Relaxed crystal structures

AlPO4 (P2/c), relaxed in r2SCAN:
{"group": "P2/c", "cell": {"a": 10.88, "b": 4.872, "c": 8.74, "beta": 90.26}, "sites": [["Al", "2e", 0, 0.0372, 0.25], ["Al", "4g", 0.3342, 0.2446, 0.9844], ["P", "2f", 0.5, 0.4623, 0.25], ["P", "4g", 0.1668, 0.2605, 0.5154], ["O", "4g", 0.0689, 0.2374, 0.3904], ["O", "4g", 0.1145, 0.1649, 0.6683], ["O", "4g", 0.205, 0.4395, 0.0307], ["O", "4g", 0.2809, 0.0916, 0.4731], ["O", "4g", 0.3977, 0.3546, 0.8127], ["O", "4g", 0.4473, 0.2777, 0.1247]]}
